Relaxed structures: P63/mmc MoS2(0001) on P4/nmm BaHBr(001)

12 cells of MoS2(0001) on 5 of BaHBr(001), with [11-20] along [110]; the film is strained by +0.6% and −3.2% in the plane and +1.3% along its normal. The learned potential PET-MAD placed the film on the substrate, for up to three pairs of terminations. DFT then relaxed up to 6 Å on each side of the interface, with the rest of the substrate held and the rest of the film rigid, and the same atoms of each slab alone.

The interface (30 Ba, 30 Br, 30 H, 48 Mo and 96 S atoms), relaxed in r2SCAN+rVV10:
234
Lattice="4.5178 4.5178 0 -13.5533 9.0355 0 0 0 57.6" pbc="T T F"
Br -6.777 4.52 6.572
Br -2.26 4.52 6.572
Br 2.258 4.52 6.572
Br -11.295 9.038 6.572
Br -6.777 9.038 6.572
Ba 0 2.261 7.745
Ba -9.035 6.778 7.745
Ba -4.517 6.778 7.745
Ba 0 6.778 7.745
Ba -9.035 11.296 7.745
H 0 0 9.156
H -2.264 2.257 9.157
H 2.254 2.257 9.157
H -4.518 4.518 9.156
H 0 4.518 9.156
H -6.782 6.775 9.157
H -2.264 6.775 9.157
H -9.035 9.035 9.156
H -4.517 9.035 9.156
H -6.782 11.293 9.157
Ba -6.781 4.521 10.574
Ba -2.264 4.52 10.574
Ba 2.254 4.52 10.574
Ba -11.299 9.038 10.574
Ba -6.781 9.038 10.574
Br 0 2.259 11.66
Br -9.036 6.777 11.66
Br -4.518 6.777 11.66
Br 0 6.777 11.66
Br -9.036 11.294 11.66
Br -6.777 4.518 13.95
Br -2.259 4.518 13.95
Br 2.259 4.518 13.95
Br -11.294 9.035 13.95
Br -6.777 9.035 13.95
Ba 0 2.259 15.047
Ba -9.036 6.777 15.047
Ba -4.518 6.777 15.047
Ba 0 6.777 15.047
Ba -9.036 11.294 15.047
H 0 0 16.474
H -2.259 2.259 16.474
H 2.259 2.259 16.474
H -4.518 4.518 16.474
H 0 4.518 16.474
H -6.777 6.777 16.474
H -2.259 6.777 16.474
H -9.036 9.036 16.474
H -4.518 9.035 16.474
H -6.777 11.294 16.474
Ba -6.777 4.518 17.902
Ba -2.259 4.518 17.902
Ba 2.259 4.518 17.902
Ba -11.294 9.035 17.902
Ba -6.777 9.035 17.902
Br 0 2.259 18.998
Br -9.036 6.777 18.998
Br -4.518 6.777 18.998
Br 0 6.777 18.998
Br -9.036 11.294 18.998
Br -6.777 4.518 21.289
Br -2.259 4.518 21.289
Br 2.259 4.518 21.289
Br -11.294 9.035 21.289
Br -6.777 9.035 21.289
Ba -0.002 2.261 22.368
Ba -9.035 6.776 22.377
Ba -4.515 6.774 22.36
Ba 0.002 6.775 22.37
Ba -9.038 11.298 22.363
H 0.001 0.002 23.749
H -2.259 2.259 23.74
H 2.258 2.259 23.75
H -4.519 4.52 23.75
H 0 4.517 23.74
H -6.763 6.77 23.743
H -2.261 6.778 23.749
H -9.041 9.047 23.742
H -4.511 9.022 23.742
H -6.788 11.3 23.741
Ba -2.262 4.521 25.148
Ba -11.3 9.042 25.146
Ba -6.776 9.035 25.136
Ba -2.252 9.029 25.149
Ba 2.262 4.516 25.151
Br -9.036 6.773 26.098
Br -0.026 2.285 26.168
Br -4.514 6.779 26.215
Br 0.022 6.753 26.159
Br -9.032 11.298 26.198
S -2.234 2.324 29.312
S 3.042 3.827 29.319
S 0.028 4.585 29.313
S -2.992 5.344 29.325
S -0.743 7.615 29.343
S 0.799 1.553 29.351
S -6.022 6.093 29.36
S -9.009 6.846 29.404
S -3.742 8.373 29.357
S -6.756 9.107 29.356
S -9.764 9.837 29.362
S -7.486 12.116 29.359
Mo -0.97 1.064 30.89
Mo 1.288 3.322 30.891
Mo -1.721 4.073 30.884
Mo -4.737 4.831 30.908
Mo 0.534 6.335 30.884
Mo -2.479 7.089 30.907
Mo -5.488 7.84 30.921
Mo -8.5 8.594 30.944
Mo -11.509 9.342 30.938
Mo -6.242 10.852 30.942
Mo -9.252 11.604 30.905
Mo -7.748 5.581 30.952
S 0.765 1.586 32.475
S -2.236 2.328 32.452
S 3.03 3.84 32.46
S 0.024 4.588 32.453
S -2.977 5.33 32.465
S -5.984 6.089 32.496
S -9.014 6.847 32.52
S -0.722 7.592 32.469
S -3.737 8.335 32.496
S -6.745 9.099 32.502
S -9.764 9.872 32.498
S -7.52 12.115 32.497
S -0.953 1.046 35.593
S 1.306 3.305 35.593
S -1.706 4.058 35.593
S -4.718 4.811 35.593
S -7.73 5.564 35.593
S 0.553 6.317 35.593
S -2.459 7.07 35.593
S -5.471 7.823 35.593
S -8.483 8.576 35.593
S -11.494 9.329 35.593
S -6.224 10.835 35.593
S -9.236 11.588 35.593
Mo 0.796 1.556 37.16
Mo -2.216 2.309 37.16
Mo 3.055 3.815 37.16
Mo 0.043 4.568 37.16
Mo -2.968 5.321 37.16
Mo -5.98 6.073 37.16
Mo -8.992 6.827 37.16
Mo -0.71 7.579 37.16
Mo -3.721 8.332 37.16
Mo -6.733 9.085 37.16
Mo -9.745 9.838 37.16
Mo -7.486 12.097 37.16
S -0.953 1.046 38.728
S 1.306 3.305 38.728
S -1.706 4.058 38.728
S -4.718 4.811 38.728
S -7.73 5.564 38.728
S 0.553 6.317 38.728
S -2.459 7.07 38.728
S -5.471 7.823 38.728
S -8.483 8.576 38.728
S -11.494 9.329 38.728
S -6.224 10.834 38.728
S -9.236 11.588 38.728
S 0.802 1.55 41.875
S -2.21 2.304 41.875
S 3.061 3.809 41.875
S 0.049 4.562 41.875
S -2.963 5.315 41.875
S -5.975 6.068 41.875
S -8.987 6.821 41.875
S -0.704 7.574 41.875
S -3.716 8.327 41.875
S -6.728 9.08 41.875
S -9.74 9.833 41.875
S -7.481 12.092 41.875
Mo -0.948 1.04 43.442
Mo 1.311 3.299 43.442
Mo -1.701 4.052 43.442
Mo -4.713 4.805 43.442
Mo -7.725 5.558 43.442
Mo 0.558 6.311 43.442
Mo -2.454 7.064 43.442
Mo -5.466 7.817 43.442
Mo -8.478 8.57 43.442
Mo -11.49 9.323 43.442
Mo -6.219 10.829 43.442
Mo -9.231 11.582 43.442
S 0.802 1.551 45.009
S -2.21 2.304 45.009
S 3.061 3.81 45.009
S 0.049 4.563 45.009
S -2.963 5.316 45.009
S -5.975 6.069 45.009
S -8.987 6.822 45.009
S -0.704 7.575 45.009
S -3.716 8.328 45.009
S -6.728 9.081 45.009
S -9.74 9.834 45.009
S -7.481 12.093 45.009
S -0.947 1.039 48.055
S 1.312 3.298 48.055
S -1.7 4.051 48.055
S -4.712 4.804 48.055
S -7.724 5.557 48.055
S 0.559 6.309 48.055
S -2.453 7.062 48.055
S -5.465 7.815 48.055
S -8.477 8.568 48.055
S -11.489 9.321 48.055
S -6.218 10.827 48.055
S -9.23 11.58 48.055
Mo 0.801 1.547 49.622
Mo -2.211 2.3 49.622
Mo 3.06 3.806 49.622
Mo 0.048 4.559 49.622
Mo -2.964 5.312 49.622
Mo -5.975 6.065 49.622
Mo -8.987 6.818 49.622
Mo -0.705 7.571 49.622
Mo -3.716 8.324 49.622
Mo -6.728 9.077 49.622
Mo -9.74 9.83 49.622
Mo -7.481 12.089 49.622
S -0.947 1.039 51.189
S 1.312 3.298 51.189
S -1.7 4.051 51.189
S -4.712 4.804 51.189
S -7.724 5.556 51.189
S 0.559 6.309 51.189
S -2.453 7.062 51.189
S -5.465 7.815 51.189
S -8.477 8.568 51.189
S -11.489 9.321 51.189
S -6.218 10.827 51.189
S -9.23 11.58 51.189

The strained slab of P63/mmc MoS2(0001) alone (48 Mo and 96 S atoms), relaxed in r2SCAN+rVV10:
144
Lattice="4.5178 4.5178 0 -13.5533 9.0355 0 0 0 35.84" pbc="T T F"
S 0.786 1.571 7.032
S -2.226 2.324 7.032
S 3.044 3.83 7.032
S 0.032 4.583 7.031
S -2.98 5.335 7.031
S -5.991 6.088 7.031
S -9.003 6.841 7.032
S -0.721 7.594 7.031
S -3.733 8.347 7.032
S -6.744 9.1 7.032
S -9.756 9.853 7.032
S -7.497 12.112 7.032
Mo -0.965 1.06 8.598
Mo 1.294 3.319 8.598
Mo -1.718 4.072 8.598
Mo -4.73 4.824 8.597
Mo -7.741 5.577 8.598
Mo 0.541 6.33 8.598
Mo -2.471 7.083 8.598
Mo -5.483 7.836 8.598
Mo -8.494 8.589 8.597
Mo -11.506 9.342 8.598
Mo -6.236 10.848 8.598
Mo -9.248 11.601 8.598
S 0.785 1.572 10.164
S -2.227 2.325 10.164
S 3.044 3.831 10.164
S 0.032 4.584 10.164
S -2.98 5.336 10.164
S -5.992 6.089 10.164
S -9.004 6.843 10.164
S -0.722 7.596 10.164
S -3.733 8.348 10.164
S -6.745 9.101 10.164
S -9.756 9.854 10.164
S -7.498 12.113 10.164
S -0.961 1.056 13.213
S 1.298 3.315 13.213
S -1.714 4.068 13.213
S -4.726 4.821 13.213
S -7.738 5.574 13.213
S 0.545 6.326 13.213
S -2.467 7.079 13.213
S -5.479 7.832 13.213
S -8.491 8.585 13.213
S -11.502 9.338 13.213
S -6.232 10.844 13.213
S -9.243 11.597 13.213
Mo 0.788 1.565 14.781
Mo -2.224 2.318 14.781
Mo 3.047 3.824 14.781
Mo 0.035 4.577 14.781
Mo -2.976 5.33 14.781
Mo -5.988 6.083 14.781
Mo -9 6.836 14.781
Mo -0.718 7.589 14.781
Mo -3.73 8.342 14.781
Mo -6.741 9.095 14.781
Mo -9.753 9.848 14.781
Mo -7.494 12.106 14.781
S -0.961 1.055 16.348
S 1.298 3.314 16.348
S -1.714 4.067 16.348
S -4.726 4.82 16.348
S -7.738 5.573 16.348
S 0.545 6.326 16.348
S -2.467 7.079 16.348
S -5.479 7.832 16.348
S -8.491 8.585 16.348
S -11.502 9.338 16.348
S -6.232 10.844 16.348
S -9.244 11.597 16.348
S 0.794 1.56 19.495
S -2.218 2.313 19.495
S 3.053 3.819 19.495
S 0.041 4.572 19.495
S -2.971 5.325 19.495
S -5.983 6.078 19.495
S -8.995 6.83 19.495
S -0.712 7.583 19.495
S -3.724 8.336 19.495
S -6.736 9.089 19.495
S -9.748 9.842 19.495
S -7.489 12.101 19.495
Mo -0.956 1.05 21.062
Mo 1.303 3.308 21.062
Mo -1.709 4.061 21.062
Mo -4.721 4.814 21.062
Mo -7.733 5.567 21.062
Mo 0.55 6.32 21.062
Mo -2.462 7.073 21.062
Mo -5.474 7.826 21.062
Mo -8.486 8.579 21.062
Mo -11.498 9.332 21.062
Mo -6.227 10.838 21.062
Mo -9.239 11.591 21.062
S 0.794 1.56 22.629
S -2.218 2.313 22.629
S 3.053 3.819 22.629
S 0.041 4.572 22.629
S -2.971 5.325 22.629
S -5.983 6.078 22.629
S -8.995 6.831 22.629
S -0.712 7.584 22.629
S -3.724 8.337 22.629
S -6.736 9.09 22.629
S -9.748 9.843 22.629
S -7.489 12.102 22.629
S -0.955 1.048 25.675
S 1.304 3.307 25.675
S -1.708 4.06 25.675
S -4.72 4.813 25.675
S -7.732 5.566 25.675
S 0.551 6.319 25.675
S -2.461 7.072 25.675
S -5.473 7.825 25.675
S -8.485 8.578 25.675
S -11.497 9.331 25.675
S -6.226 10.837 25.675
S -9.238 11.589 25.675
Mo 0.793 1.556 27.242
Mo -2.219 2.309 27.242
Mo 3.052 3.815 27.242
Mo 0.04 4.568 27.242
Mo -2.972 5.321 27.242
Mo -5.983 6.074 27.242
Mo -8.995 6.827 27.242
Mo -0.713 7.58 27.242
Mo -3.725 8.333 27.242
Mo -6.736 9.086 27.242
Mo -9.748 9.839 27.242
Mo -7.489 12.098 27.242
S -0.955 1.048 28.809
S 1.304 3.307 28.809
S -1.708 4.06 28.809
S -4.72 4.813 28.809
S -7.732 5.566 28.809
S 0.551 6.319 28.809
S -2.461 7.072 28.809
S -5.473 7.825 28.809
S -8.485 8.578 28.809
S -11.497 9.331 28.809
S -6.226 10.837 28.809
S -9.238 11.589 28.809
